Relaxed structures from a DFT study of Mg on Si's site next to a vacancy of O in SiO2 (P3221)

They can include metastable forms, forms that only their symmetry keeps from distorting, and reference structures, such as a clean host or a free molecule. Many lattices were held, and may come from another functional. Learned potentials proposed many of the starting structures, and made any amorphous part.

A supercell with the defect (1 Mg, 95 O and 47 Si atoms, charge +1, net moment 1 μB), relaxed in HSE06:
143
Lattice="-12.2981 4.2602 0 -2.4596 -12.7805 0 7.3788 4.2602 10.8321" pbc="T T T"
Si -6.09 -10.488 0.007
Si -13.398 -6.247 0.018
Si -1.09 -2.011 0.019
Si -8.514 2.226 0.04
O -2.175 -6.142 0.412
O -4.616 -10.248 0.615
O -7.047 -6.002 0.644
O -4.444 -1.922 0.552
O -9.482 -1.831 0.65
O -11.959 2.716 0.555
O -11.94 -6.064 0.652
O -7.089 2.493 0.724
O -9.487 -6.852 1.113
O -4.607 -6.771 1.148
O -6.945 -2.457 1.14
O -12.017 -2.386 1.121
O -2.147 -10.976 1.153
O -9.557 1.775 1.203
O -4.606 1.827 1.204
O -1.927 -2.645 1.455
Si -1.212 -6.473 1.66
Si -10.999 2.157 1.748
Si -3.599 -10.695 1.784
Si -10.918 -6.577 1.792
Si -6.057 -6.512 1.805
Si -8.428 -2.322 1.776
Si -3.601 -2.247 1.865
Si -6.056 2.032 1.873
O 0.504 -3.427 2.264
O -8.806 -3.774 2.355
O -11.471 -7.939 2.455
O -6.585 -7.872 2.48
O -1.668 -7.757 2.49
O -6.513 0.628 2.529
O -1.643 0.712 2.469
O -1.376 -5.16 2.628
O -4.023 -3.618 2.553
Si -1.026 -3.62 2.68
O -3.537 -9.549 2.911
O -10.791 -5.462 2.926
O -5.942 -5.375 2.944
O -8.383 -1.188 2.935
O -3.509 -1.028 2.884
O 1.332 -1.061 2.957
O -6.004 3.161 3.023
Si -9.917 -4.217 3.47
Si -7.539 -8.456 3.646
Si -2.613 -8.432 3.611
Si -7.508 -0.026 3.619
Si -2.613 0.125 3.606
Si -9.977 4.295 3.62
Si -5.047 -4.261 3.654
O -10.832 -2.978 3.786
O -1.389 -2.992 4.085
O -8.473 -7.29 4.246
O -5.975 -3.076 4.213
O -8.483 1.109 4.223
O -3.566 1.244 4.237
O 1.397 1.191 4.239
O -3.566 -7.328 4.287
O -1.687 -9.096 4.747
O -4.157 -4.85 4.848
O -9.097 -4.772 4.781
O -1.731 -0.53 4.789
O -9.099 3.607 4.78
O -4.165 3.719 4.835
O -6.661 -0.646 4.853
Si -1.263 -1.964 5.349
Mg 1.25 -6.389 5.359
Si -8.57 -6.162 5.4
Si -6.085 -2.028 5.43
Si -8.58 2.215 5.399
Si -3.651 2.323 5.447
Si 1.278 2.307 5.399
Si -3.627 -6.241 5.48
O 0.245 -1.906 5.889
O -2.175 -5.987 6.106
O -7.11 -5.934 6.056
O -4.662 -1.757 6.115
O -7.155 2.47 6.099
O -2.212 2.537 6.133
O 2.723 2.552 6.06
O -9.354 -1.687 6.233
O 2.678 -2.6 6.502
O -2.206 -2.501 6.528
O 0.257 1.782 6.533
O -4.664 -6.742 6.611
O -7.067 -2.682 6.556
O -4.675 1.759 6.557
O -7.103 6.094 6.567
O 0.281 -6.653 6.854
Si 1.217 -2.324 7.121
Si -6.128 -6.469 7.216
Si -3.63 -2.274 7.247
Si -6.116 1.986 7.23
Si -1.172 1.992 7.245
Si 3.725 2.008 7.191
Si -1.207 -6.481 7.323
Si -8.402 -2.423 7.393
O 0.692 -3.694 7.781
O -1.678 0.585 7.849
O 3.228 0.592 7.781
O -1.806 -7.879 7.869
O -4.129 -3.663 7.881
O -6.618 0.598 7.88
O -4.239 4.946 7.851
O 3.27 -8.026 8.001
O 1.29 -1.139 8.215
O -6.051 -5.372 8.402
O -3.524 -1.172 8.413
O -6.01 3.101 8.399
O 3.754 3.081 8.404
O 3.993 -5.587 8.538
O -1.277 -5.362 8.507
O -1.059 3.035 8.471
Si 2.268 -0.057 8.904
Si -5.062 -4.275 9.046
Si -0.209 -4.268 9.004
Si -2.593 -0.014 9.039
Si -5.051 4.225 9.03
Si 2.204 -8.582 9.096
Si -7.478 -0.047 9.075
Si -0.131 4.208 9.074
O 3.721 -3.275 9.629
O -1.035 -3.038 9.618
O 1.393 1.091 9.617
O 1.338 -7.402 9.729
O -5.978 -3.109 9.686
O -3.541 1.123 9.673
O -5.995 5.3 9.821
O -1.074 5.283 9.814
O 3.18 -0.742 10.044
O 0.771 -4.878 10.138
O -4.022 3.641 10.121
O 0.942 3.616 10.14
O -4.137 -4.944 10.184
O -6.491 -0.569 10.236
O -1.663 -0.595 10.22
O 5.462 3.497 10.341
Si 3.695 -2.099 10.728
Si -1.121 -1.985 10.826
Si 1.411 2.215 10.767
Si -3.559 2.257 10.818
